Relaxed structures from a DFT study of these cases:
- the etch step (*Si)2SiCl2 + H(g) → (*Si)SiHCl2 + *Si• (H• breaking the Si-Si back bond; once the site has reacted with 1 Cl2) on Si(111), with one Cl on each top Si atom
- the etch step H(g) → H (on the site's own Si), with the surface's Si-Si (the named bond) parted (the first reaction of H• near the Si-Si back bond of (*Si)2SiCl2; once the site has reacted with 1 Cl2) on Si(111), with one Cl on each top Si atom

They can include metastable forms and reference structures, such as a clean host or a free molecule. Learned potentials proposed many of the starting structures, and made any amorphous part.

A slab (Cl11H10Si54, net moment 1 μB), relaxed in r2SCAN+rVV10 with the first 27 atoms held:
75
Lattice="11.531 0 0 -5.7655 9.9861 0 0 0 25" pbc="T T F"
H 1.921 1.11 6
H 5.765 1.11 6
H 9.609 1.11 6
H 0 4.439 6
H 3.843 4.439 6
H 7.687 4.439 6
H -1.922 7.767 6
H 1.921 7.767 6
H 5.765 7.767 6
Si 1.922 1.11 7.495
Si 5.765 1.11 7.495
Si 9.609 1.11 7.495
Si 0 4.438 7.495
Si 3.844 4.438 7.495
Si 7.687 4.438 7.495
Si -1.922 7.767 7.495
Si 1.922 7.767 7.495
Si 5.766 7.767 7.495
Si 0 0 8.28
Si 3.844 0 8.28
Si 7.687 0 8.28
Si -1.922 3.329 8.28
Si 1.922 3.329 8.28
Si 5.766 3.329 8.28
Si -3.844 6.657 8.28
Si 0 6.657 8.28
Si 3.844 6.657 8.28
Si 9.612 3.315 10.618
Si 3.844 6.639 10.638
Si -3.839 6.66 10.596
Si -0.06 6.682 10.578
Si 1.93 9.974 10.624
Si 5.767 9.978 10.625
Si 3.846 0.075 10.673
Si 1.956 3.309 10.665
Si 5.741 3.31 10.669
Si 1.838 5.571 11.293
Si 0.007 2.215 11.396
Si 7.69 2.207 11.397
Si -1.937 5.535 11.379
Si 5.809 5.546 11.399
Si -3.827 8.871 11.372
Si -0.009 8.881 11.384
Si 3.849 8.858 11.41
Si 3.857 2.257 11.692
Si 1.648 5.654 13.596
Si 7.729 2.134 13.739
Si 0.038 2.156 13.74
Si -1.901 5.496 13.72
Si 6.08 5.599 13.708
Si -3.839 8.79 13.703
Si -0.005 8.803 13.723
Si 3.86 8.802 13.764
Cl 3.618 4.893 13.921
Si 3.909 2.078 14.274
Si 9.653 1.037 14.528
Si 7.798 4.326 14.549
Si -0.031 4.365 14.524
Si -1.921 7.707 14.514
Si 1.901 7.747 14.524
Si 5.8 7.727 14.55
Si 5.895 0.949 14.593
Si 1.886 0.959 14.551
H 2.251 3.742 16.376
Si 3.631 3.242 16.455
Cl 6.259 0.734 16.607
Cl 1.473 0.787 16.563
Cl 9.637 1.073 16.586
Cl 7.964 4.33 16.593
Cl -0.14 4.5 16.576
Cl 1.998 7.522 16.567
Cl -1.917 7.792 16.572
Cl 5.839 7.808 16.603
Cl 4.79 4.872 16.885
Cl 3.803 2.164 18.197

A slab (Cl11H10Si54), relaxed in r2SCAN+rVV10 with the first 27 atoms held:
75
Lattice="11.531 0 0 -5.7655 9.9861 0 0 0 25" pbc="T T F"
H 1.921 1.11 6
H 5.765 1.11 6
H 9.609 1.11 6
H 0 4.439 6
H 3.843 4.439 6
H 7.687 4.439 6
H -1.922 7.767 6
H 1.921 7.767 6
H 5.765 7.767 6
Si 1.922 1.11 7.495
Si 5.765 1.11 7.495
Si 9.609 1.11 7.495
Si 0 4.438 7.495
Si 3.844 4.438 7.495
Si 7.687 4.438 7.495
Si -1.922 7.767 7.495
Si 1.922 7.767 7.495
Si 5.766 7.767 7.495
Si 0 0 8.28
Si 3.844 0 8.28
Si 7.687 0 8.28
Si -1.922 3.329 8.28
Si 1.922 3.329 8.28
Si 5.766 3.329 8.28
Si -3.844 6.657 8.28
Si 0 6.657 8.28
Si 3.844 6.657 8.28
Si 7.681 0.011 10.623
Si 11.521 0.004 10.617
Si 5.752 3.34 10.637
Si 9.604 3.329 10.623
Si -3.821 6.667 10.591
Si -1.924 9.941 10.583
Si 1.919 3.369 10.665
Si 0.072 6.625 10.674
Si 3.82 6.643 10.669
Si 3.822 2.15 11.313
Si 0.001 2.22 11.392
Si 7.675 2.231 11.408
Si -1.908 5.56 11.365
Si 5.807 5.592 11.374
Si -3.853 8.874 11.373
Si -0.001 8.869 11.386
Si 3.835 8.881 11.393
Si 1.965 5.535 11.692
Si 3.768 1.934 13.615
Si -0.055 2.264 13.734
Si -1.989 5.594 13.694
Si 5.933 5.74 13.699
Si -3.887 8.893 13.712
Si -0.073 8.919 13.724
Si 3.774 8.936 13.734
Si 7.623 2.261 13.762
Cl 4.242 4.13 13.901
Si 1.82 5.657 14.269
Si 1.822 1.105 14.526
Si 5.719 1.113 14.528
Si 9.555 1.161 14.526
Si -0.159 4.46 14.545
Si 7.685 4.479 14.539
Si -1.972 7.793 14.51
Si 5.695 7.877 14.54
Si 1.83 7.942 14.591
H 2.472 3.375 16.347
Si 2.703 4.824 16.443
Cl 1.882 0.935 16.575
Cl 9.582 1.127 16.584
Cl 5.596 1.288 16.575
Cl -0.516 4.178 16.554
Cl 7.757 4.485 16.592
Cl -1.901 7.747 16.569
Cl 5.806 8.036 16.58
Cl 1.841 8.353 16.608
Cl 4.686 5.035 16.906
Cl 1.833 5.493 18.18

A slab (Cl11H10Si54, net moment 1 μB), relaxed in r2SCAN+rVV10 with the first 27 atoms held:
75
Lattice="11.531 0 0 -5.7655 9.9861 0 0 0 25" pbc="T T F"
H 1.921 1.11 6
H 5.765 1.11 6
H 9.609 1.11 6
H 0 4.439 6
H 3.843 4.439 6
H 7.687 4.439 6
H -1.922 7.767 6
H 1.921 7.767 6
H 5.765 7.767 6
Si 1.922 1.11 7.495
Si 5.765 1.11 7.495
Si 9.609 1.11 7.495
Si 0 4.438 7.495
Si 3.844 4.438 7.495
Si 7.687 4.438 7.495
Si -1.922 7.767 7.495
Si 1.922 7.767 7.495
Si 5.766 7.767 7.495
Si 0 0 8.28
Si 3.844 0 8.28
Si 7.687 0 8.28
Si -1.922 3.329 8.28
Si 1.922 3.329 8.28
Si 5.766 3.329 8.28
Si -3.844 6.657 8.28
Si 0 6.657 8.28
Si 3.844 6.657 8.28
Si -3.726 6.726 10.53
Si 3.846 0.043 10.648
Si 5.743 3.342 10.646
Si 9.588 3.299 10.632
Si 0.034 6.636 10.648
Si 3.842 6.628 10.646
Si 1.896 9.97 10.632
Si 5.73 9.982 10.632
Si 1.904 3.318 10.665
Si 5.929 5.641 11.231
Si 7.649 2.203 11.414
Si -1.91 5.531 11.358
Si 3.812 8.847 11.414
Si -3.848 8.897 11.355
Si -0.024 8.861 11.429
Si -0.024 2.203 11.457
Si 3.806 2.23 11.558
Si 1.908 5.507 11.556
Cl 4.32 4.724 13.259
Si 6.112 5.744 13.563
Si -2.046 5.527 13.683
Si -3.917 8.784 13.679
Si -0.133 2.139 13.829
Si 7.554 2.157 13.771
Si -0.062 8.837 13.79
Si 3.727 8.782 13.772
Si 3.622 2.098 14.016
Si 1.696 5.411 14.012
Si 7.669 4.362 14.547
Si -1.997 7.721 14.513
Si 5.701 7.788 14.544
Si 1.737 0.898 14.577
Si 9.464 1.018 14.552
Si 5.639 1.061 14.625
Si -0.284 4.377 14.576
Si 1.819 7.673 14.627
Si 3.052 3.984 15.413
Cl 4.654 4.939 16.28
Cl 1.735 0.489 16.591
Cl 9.509 1.043 16.614
Cl 7.69 4.377 16.598
Cl -0.638 4.572 16.592
Cl -1.98 7.731 16.569
Cl 5.74 7.81 16.595
Cl 5.755 1.055 16.684
Cl 1.875 7.774 16.685
Cl 2.165 3.468 17.194
H 5.058 3.221 18.786
